Relaxed surfaces of SrGe2 (P63mc)

Miller indices refer to the conventional cell with roughly a = 4.1 Å, c = 10.5 Å. A slab's termination, or an adsorbate's site, needn't be the most stable one. Unless it was free, the lattice is the bulk crystal's, which may come from another functional.

A (0001) slab (4 Ge and 2 Sr atoms), relaxed in r2SCAN+rVV10 with the first 3 atoms held:
6
Lattice="4.0847 0 0 -2.0424 3.5375 0 0 0 23.7806" pbc="T T F"
Sr 2.042 1.179 10.751
Ge 0 0 13.029
Ge 2.042 1.179 14.057
Ge 0 0 7.826
Ge 0 2.358 8.67
Sr 0 2.358 16.038

A (10-11) slab (20 Ge and 10 Sr atoms), relaxed in r2SCAN+rVV10 with the first 12 atoms held:
30
Lattice="4.0847 0 0 2.0424 11.2303 0 0 0 30.6662" pbc="T T F"
Ge 2.042 4.174 12.099
Ge 4.085 9.603 12.658
Ge 4.085 2.827 12.894
Sr 2.042 11.153 14.415
Ge 4.085 7.885 14.573
Sr 2.042 5.352 14.974
Ge 4.085 3.059 15.456
Ge 2.042 8.489 16.016
Ge 2.042 1.713 16.251
Sr 4.085 10.038 17.772
Ge 2.042 6.771 17.93
Sr 4.085 4.237 18.332
Sr 4.085 2.118 7.743
Ge 4.085 10.545 7.831
Sr 2.042 7.788 8.114
Ge 4.085 5.3 8.489
Ge 2.042 10.752 9.367
Ge 2.042 4.109 9.483
Sr 2.042 1.078 11.047
Ge 2.042 9.043 11.224
Sr 4.085 6.444 11.498
Ge 2.042 1.936 18.818
Ge 4.085 7.333 19.326
Ge 4.085 0.562 19.605
Sr 2.042 8.677 21.271
Ge 4.085 5.877 21.37
Sr 2.042 2.984 21.789
Ge 4.085 0.843 22.219
Ge 4.085 10.696 22.37
Ge 2.042 5.87 22.816

A (21-35) slab (36 Ge and 18 Sr atoms), relaxed in r2SCAN+rVV10 with the first 21 atoms held:
54
Lattice="10.8071 0 0 -2.3158 12.5816 0 0 0 25.385" pbc="T T F"
Ge 3.088 11.792 10.889
Ge 7.719 10.448 11.098
Sr 0.772 1.399 11.209
Sr 6.176 7.571 11.398
Ge 6.947 3.802 11.664
Ge 4.632 4.91 11.833
Ge -0.772 11.082 12.022
Ge 3.86 9.738 12.231
Sr 7.719 0.688 12.342
Sr 2.316 6.861 12.531
Ge 3.088 3.092 12.797
Ge 0.772 4.199 12.965
Ge 6.176 10.372 13.154
Ge 0 9.027 13.363
Sr 1.544 12.56 13.474
Sr 9.263 6.15 13.663
Ge 10.035 2.381 13.93
Ge 7.719 3.489 14.098
Ge 2.316 9.661 14.287
Ge 6.947 8.317 14.496
Sr 8.491 11.849 14.607
Sr 1.63 3.636 7.882
Ge -0.036 0.812 8.026
Sr 6.89 9.947 7.974
Ge 5.383 7.046 8.269
Ge 2.327 0.588 8.444
Ge 7.746 6.814 8.561
Ge 4.572 12.24 8.834
Sr 8.452 2.839 8.899
Sr 3.06 9.162 9.012
Ge 3.898 5.344 9.423
Ge 1.575 6.404 9.439
Ge 6.921 12.492 9.795
Sr 4.666 2.088 9.981
Ge 0.732 11.297 9.956
Sr -0.719 8.316 10.186
Ge 0.054 4.643 10.51
Ge 8.492 5.597 10.648
Sr 5.359 5.236 14.816
Ge 6.211 1.583 15.008
Ge 3.881 2.595 15.303
Ge -1.591 8.894 15.432
Sr 4.725 10.953 15.821
Ge 3.178 7.927 15.877
Sr 1.681 4.532 15.978
Ge 2.331 0.863 16.199
Ge 0.113 2.033 16.452
Ge 8.882 0.686 16.603
Ge 5.564 7.86 16.55
Ge -0.668 6.985 16.738
Sr 0.697 10.178 16.896
Sr 8.609 4.035 17.148
Ge 6.787 1.516 17.469
Ge 1.589 7.106 17.621

A (11-25) slab (28 Ge and 14 Sr atoms), relaxed in r2SCAN+rVV10 with the first 15 atoms held:
42
Lattice="7.0749 0 0 3.5375 14.7609 0 0 0 25.6967" pbc="T T F"
Sr 5.896 4.637 11.286
Ge 4.717 1.763 11.36
Ge 7.075 7.695 11.387
Sr 8.254 11.311 12.023
Ge 2.358 8.437 12.098
Ge 7.075 14.369 12.124
Ge 1.179 0.35 12.835
Sr 2.358 3.224 12.76
Ge 3.537 6.282 12.862
Sr 4.717 9.898 13.498
Ge 5.896 7.024 13.572
Ge 3.537 12.956 13.599
Sr 5.896 1.811 14.235
Ge 7.075 4.869 14.336
Ge 8.254 13.698 14.31
Ge 7.111 4.648 8.233
Ge 4.736 4.65 8.26
Sr 5.91 7.643 8.303
Ge 7.037 11.185 8.871
Ge 9.426 11.2 8.945
Sr 8.246 14.281 8.983
Ge 3.6 2.573 9.159
Sr 2.397 6.079 9.729
Ge 1.21 3.114 9.8
Ge 3.494 9.181 9.928
Sr 4.701 12.753 10.452
Ge 7.083 1.03 10.637
Ge 5.882 9.829 10.64
Sr 8.28 8.353 14.856
Ge 2.42 5.552 15.048
Ge 7.09 11.551 15.15
Sr 2.29 0.137 15.609
Ge 4.682 12.115 15.828
Ge 3.514 3.383 15.868
Sr 4.788 7.086 16.43
Ge 5.836 4.111 16.597
Ge 3.482 10.093 16.668
Ge 8.185 10.385 17.131
Sr 9.369 13.421 17.177
Ge 7.098 1.972 17.325
Ge 2.408 2.182 17.839
Sr 1.296 5.005 17.799

A (20-25) slab (64 Ge and 32 Sr atoms), relaxed in r2SCAN+rVV10 with the first 36 atoms held:
96
Lattice="8.1694 0 0 2.0424 27.6995 0 0 0 26.2895" pbc="T T F"
Ge 4.085 16.105 11.172
Ge 8.169 16.105 11.172
Ge 2.042 14.561 11.423
Ge 6.127 14.561 11.423
Sr 2.042 18.415 11.557
Sr 6.127 18.415 11.557
Sr 2.042 11.302 11.784
Sr 6.127 11.302 11.784
Ge 4.085 20.921 12.104
Ge 8.169 20.921 12.104
Ge 2.042 8.239 12.306
Ge 6.127 8.239 12.306
Ge 2.042 1.126 12.533
Ge 6.127 1.126 12.533
Ge 2.042 27.281 12.784
Ge 6.127 27.281 12.784
Sr 4.085 3.436 12.918
Sr 8.169 3.436 12.918
Sr 2.042 24.022 13.145
Sr 6.127 24.022 13.145
Ge 2.042 5.942 13.465
Ge 6.127 5.942 13.465
Ge 2.042 20.959 13.667
Ge 6.127 20.959 13.667
Ge 2.042 13.846 13.894
Ge 6.127 13.846 13.894
Ge 4.085 12.302 14.146
Ge 8.169 12.302 14.146
Sr 4.085 16.156 14.279
Sr 8.169 16.156 14.279
Sr 4.085 9.043 14.506
Sr 8.169 9.043 14.506
Ge 2.042 18.662 14.826
Ge 6.127 18.662 14.826
Ge 4.085 5.98 15.029
Ge 8.169 5.98 15.029
Sr 7.8 0.95 7.856
Ge 7.03 25.314 7.898
Ge 9.488 25.345 8.01
Ge 2.06 18.41 8.327
Ge 6.138 18.407 8.321
Ge 2.039 11.272 8.425
Ge 6.124 11.277 8.43
Sr 4.106 20.82 8.736
Sr 8.193 20.806 8.709
Ge 4.097 17.099 8.839
Ge 8.182 17.097 8.833
Sr 4.083 13.735 8.956
Sr 8.167 13.736 8.954
Ge 4.081 10.315 9.414
Ge 8.167 10.317 9.416
Ge 2.003 23.315 9.407
Ge 6.257 23.335 9.413
Ge 4.003 3.336 9.683
Ge 8.116 3.426 9.732
Ge 1.961 1.886 10.057
Sr 2.012 5.703 10.078
Sr 6.074 5.683 10.089
Sr 4.157 26.257 10.077
Ge 6.038 1.975 10.155
Ge 4.079 8.179 10.744
Ge 8.161 8.178 10.739
Sr 8.16 26.292 10.662
Ge 4.108 23.279 10.921
Ge 8.202 23.162 10.999
Ge 2.033 26.574 15.239
Ge 6.126 26.554 15.25
Sr 2.037 1.182 15.565
Sr 6.126 1.208 15.593
Ge 4.049 25.034 15.558
Ge 8.196 25.031 15.556
Sr 4.094 21.715 15.886
Sr 8.159 21.719 15.884
Ge 4.086 3.733 16.302
Ge 8.166 3.742 16.334
Ge 4.098 18.648 16.428
Ge 8.158 18.656 16.425
Ge 4.033 11.36 16.691
Ge 8.222 11.36 16.692
Ge 2.042 9.863 16.919
Ge 6.128 9.945 16.911
Sr 6.128 13.524 16.948
Sr 2.043 13.733 17.018
Sr 2.044 6.507 17.212
Sr 6.124 6.556 17.207
Ge 4.91 16.421 17.358
Ge 7.359 16.42 17.351
Ge 2.041 23.203 17.694
Ge 2.052 3.385 17.82
Ge 6.114 3.432 17.85
Ge 4.159 24.386 18.138
Ge 8.091 24.387 18.135
Ge 6.126 22.816 18.331
Sr 2.04 26.565 18.287
Sr 6.124 26.697 18.309
Sr 6.128 19.546 18.509

A (11-26) slab (32 Ge and 16 Sr atoms), relaxed in r2SCAN+rVV10 with the first 22 atoms held:
48
Lattice="7.0749 0 0 0 16.241 0 0 0 27.0847" pbc="T T F"
Sr 5.896 3.957 11.343
Sr 4.717 12.078 11.343
Ge 0 6.993 11.721
Ge 3.537 15.114 11.721
Ge 2.358 7.668 12.496
Ge 1.179 15.788 12.496
Sr 2.358 2.416 12.683
Sr 1.179 10.537 12.683
Ge 3.537 5.452 13.061
Ge 0 13.573 13.061
Ge 5.896 6.127 13.837
Ge 4.717 14.247 13.837
Sr 5.896 0.875 14.023
Sr 4.717 8.996 14.023
Ge 0 3.911 14.402
Ge 3.537 12.032 14.402
Ge 2.358 4.586 15.177
Ge 1.179 12.706 15.177
Sr 1.179 7.455 15.364
Sr 2.358 15.575 15.364
Ge 3.537 2.37 15.742
Ge 0 10.491 15.742
Ge 0.042 4.283 8.321
Ge 4.72 4.286 8.323
Sr 5.92 7.276 8.639
Ge 3.607 2.301 9.255
Ge 7.04 10.662 9.522
Ge 2.364 10.698 9.622
Ge 1.19 2.564 9.675
Sr 2.388 5.608 9.926
Sr 1.2 13.709 9.922
Ge 0.006 0.418 10.337
Ge 3.51 8.614 10.416
Ge 4.73 1.038 11.103
Ge 5.893 9.176 11.19
Ge 5.893 3.047 16.518
Ge 4.69 11.018 16.524
Sr 5.839 13.825 16.598
Sr 4.723 6.005 16.726
Ge 7.036 0.768 17.099
Ge 3.436 8.965 17.161
Ge 1.07 9.293 17.786
Ge 2.327 1.284 17.918
Sr 1.281 4.097 17.95
Sr 2.313 12.22 18.027
Ge 3.599 15.388 18.428
Ge 5.991 15.687 19.039
Sr 4.818 2.186 19.267

A (10-14) slab (20 Ge and 10 Sr atoms), relaxed in r2SCAN+rVV10 with the first 15 atoms held:
30
Lattice="4.0847 0 0 0 17.7151 0 0 0 27.7696" pbc="T T F"
Sr 0 12.015 11.556
Ge 0 6.411 11.957
Ge 0 15.269 11.957
Ge 2.042 16.829 12.068
Sr 0 1.273 12.975
Ge 2.042 6.088 13.487
Sr 2.042 9.189 13.685
Ge 2.042 3.586 14.085
Ge 2.042 12.443 14.085
Ge 0 14.004 14.196
Sr 2.042 16.163 15.103
Ge 0 3.262 15.615
Sr 0 6.364 15.813
Ge 0 0.76 16.213
Ge 0 9.618 16.213
Ge 2.042 5.011 7.671
Ge 0 3.739 8.158
Sr 0 7.345 8.713
Ge 0 1.911 9.858
Ge 2.042 0.497 9.968
Ge 2.042 9.581 10.066
Sr 2.042 4.179 10.849
Ge 0 8.911 11.469
Ge 2.042 11.033 16.3
Sr 0 13.127 17.238
Ge 2.042 0.258 17.709
Sr 2.042 3.261 17.933
Ge 2.042 15.548 18.426
Ge 0 14.949 19.84
Sr 0 0.226 20.01

A (11-27) slab (36 Ge and 18 Sr atoms), relaxed in r2SCAN+rVV10 with the first 24 atoms held:
54
Lattice="7.0749 0 0 3.5375 17.8324 0 0 0 28.2225" pbc="T T F"
Ge 7.075 6.369 11.973
Sr 4.717 11.468 11.977
Ge 4.717 16.718 12.186
Sr 2.358 1.733 12.588
Ge 3.537 14.467 12.583
Ge 2.358 6.983 12.796
Ge 3.537 4.732 13.193
Sr 8.254 9.83 13.198
Ge 8.254 15.081 13.407
Sr 5.896 0.096 13.808
Ge 7.075 12.829 13.804
Ge 5.896 5.346 14.017
Ge 7.075 3.094 14.414
Sr 4.717 8.193 14.419
Ge 4.717 13.444 14.627
Ge 3.537 11.192 15.024
Sr 5.896 16.291 15.029
Ge 2.358 3.709 15.238
Ge 3.537 1.457 15.635
Sr 8.254 6.556 15.64
Ge 8.254 11.806 15.848
Ge 7.075 9.555 16.245
Sr 9.433 14.653 16.25
Ge 5.896 2.071 16.459
Ge 4.715 3.931 8.388
Ge 7.101 3.948 8.407
Sr 5.917 6.904 8.922
Ge 3.59 1.918 9.253
Ge 1.171 2.113 9.626
Ge 7.037 10.185 10.047
Sr 2.387 5.138 10.078
Ge 2.36 10.219 10.158
Ge 3.56 17.797 10.197
Sr 8.276 13.219 10.687
Ge 3.513 8.086 10.796
Ge 4.722 0.455 10.919
Ge 7.036 16.096 11.339
Sr 5.873 3.361 11.413
Ge 5.896 8.588 11.612
Sr 4.724 5.031 16.878
Ge 10.571 17.633 16.961
Ge 4.685 10.012 17.065
Sr 5.833 12.803 17.354
Ge 3.431 7.918 17.553
Ge 2.378 0.342 17.668
Sr 1.218 3.138 18.068
Ge 7.026 15.886 18.104
Ge 8.135 8.195 18.195
Sr 2.306 11.093 18.659
Ge 9.378 16.335 19.002
Sr 4.814 1.307 19.217
Ge 3.586 14.195 19.322
Ge 5.975 14.46 19.959
Sr 4.807 17.201 20.373

A (10-17) slab (32 Ge and 16 Sr atoms), relaxed in r2SCAN+rVV10 with the first 30 atoms held:
48
Lattice="4.0847 0 0 2.0424 26.9588 0 0 0 31.0231" pbc="T T F"
Ge 4.085 19.317 11.896
Ge 2.042 20.806 12.373
Sr 2.042 25.939 12.367
Ge 4.085 4.213 12.595
Ge 4.085 6.785 12.607
Ge 2.042 16.068 13.294
Sr 4.085 9.752 13.533
Ge 4.085 17.557 13.772
Sr 4.085 22.69 13.766
Ge 2.042 0.964 13.994
Ge 2.042 3.536 14.005
Ge 4.085 12.819 14.693
Sr 2.042 6.503 14.932
Ge 2.042 14.308 15.171
Sr 2.042 19.44 15.165
Ge 4.085 0.287 15.404
Ge 2.042 24.673 15.392
Ge 2.042 9.569 16.092
Sr 4.085 3.253 16.33
Ge 4.085 11.059 16.569
Sr 4.085 16.191 16.563
Ge 4.085 21.424 16.791
Ge 4.085 23.997 16.802
Ge 4.085 6.32 17.49
Sr 2.042 0.004 17.729
Ge 2.042 7.809 17.968
Sr 2.042 12.942 17.962
Ge 2.042 18.175 18.189
Ge 2.042 20.747 18.201
Sr 2.042 23.714 19.127
Ge 2.042 3.848 8.072
Ge 4.085 2.503 8.301
Ge 4.085 25.903 9.115
Ge 4.085 0.342 9.534
Sr 4.085 5.86 9.593
Ge 2.042 22.668 10.732
Ge 4.085 24.079 10.857
Sr 2.042 2.302 10.993
Ge 2.042 7.774 11.442
Sr 4.085 9.558 19.387
Ge 4.085 14.984 19.615
Ge 4.085 17.532 19.621
Sr 4.085 20.468 20.489
Ge 2.042 14.179 20.948
Ge 2.042 11.655 21.097
Sr 2.042 17.074 21.891
Ge 4.085 10.738 22.327
Sr 4.085 13.619 23.174

A (10-15) slab (48 Ge and 24 Sr atoms), relaxed in r2SCAN+rVV10 with the first 26 atoms held:
72
Lattice="8.1694 0 0 2.0424 20.6506 0 0 0 26.3549" pbc="T T F"
Sr 4.085 17.905 11.352
Sr 8.169 17.905 11.352
Ge 2.042 11.281 11.781
Ge 6.127 11.281 11.781
Ge 4.085 12.821 12.053
Ge 8.169 12.821 12.053
Ge 4.085 1.991 12.357
Ge 8.169 1.991 12.357
Ge 2.042 20.091 12.694
Ge 6.127 20.091 12.694
Sr 4.085 5.055 12.873
Sr 8.169 5.055 12.873
Sr 2.042 14.875 13.177
Sr 6.127 14.875 13.177
Ge 4.085 8.251 13.607
Ge 8.169 8.251 13.607
Ge 2.042 9.791 13.879
Ge 6.127 9.791 13.879
Ge 4.085 19.611 14.183
Ge 8.169 19.611 14.183
Ge 4.085 17.061 14.52
Ge 8.169 17.061 14.52
Sr 2.042 2.025 14.699
Sr 6.127 2.025 14.699
Sr 4.085 11.845 15.003
Sr 8.169 11.845 15.003
Sr 2.051 6.071 6.978
Ge 4.084 18.942 8.198
Ge 8.17 18.942 8.197
Ge 3.644 8.111 8.55
Ge 8.616 8.108 8.536
Ge 2.042 17.65 8.629
Ge 6.127 17.65 8.626
Ge 4.085 5.622 9.156
Ge 8.176 5.625 9.156
Sr 4.052 11.157 9.298
Sr 8.204 11.156 9.295
Sr 4.087 0.405 9.428
Sr 8.167 0.4 9.437
Ge 4.083 14.265 9.867
Ge 8.171 14.264 9.864
Ge 2.042 15.743 10.205
Ge 6.127 15.74 10.198
Ge 2.045 4.907 10.479
Ge 6.129 4.997 10.51
Ge 6.128 2.458 10.84
Ge 2.042 2.415 10.858
Sr 6.136 8.063 10.85
Sr 2.035 7.983 11.203
Ge 2.024 5.168 15.437
Ge 6.159 5.256 15.496
Ge 3.997 6.747 15.697
Ge 8.263 6.735 15.781
Ge 2.043 16.483 16.027
Ge 6.126 16.635 15.983
Ge 2.043 13.904 16.448
Ge 6.124 14.12 16.357
Sr 2.041 19.629 16.473
Sr 6.128 19.759 16.523
Sr 6.147 8.604 16.672
Sr 2.005 8.959 16.92
Ge 8.16 2.051 17.199
Ge 4.086 2.237 17.153
Ge 1.906 3.556 17.543
Ge 6.251 3.56 17.546
Ge 4.196 13.459 17.93
Ge 8.057 13.465 17.925
Ge 4.913 11.089 17.995
Ge 7.351 11.099 17.995
Sr 4.109 16.363 18.283
Sr 8.144 16.366 18.284
Sr 4.068 5.303 18.375
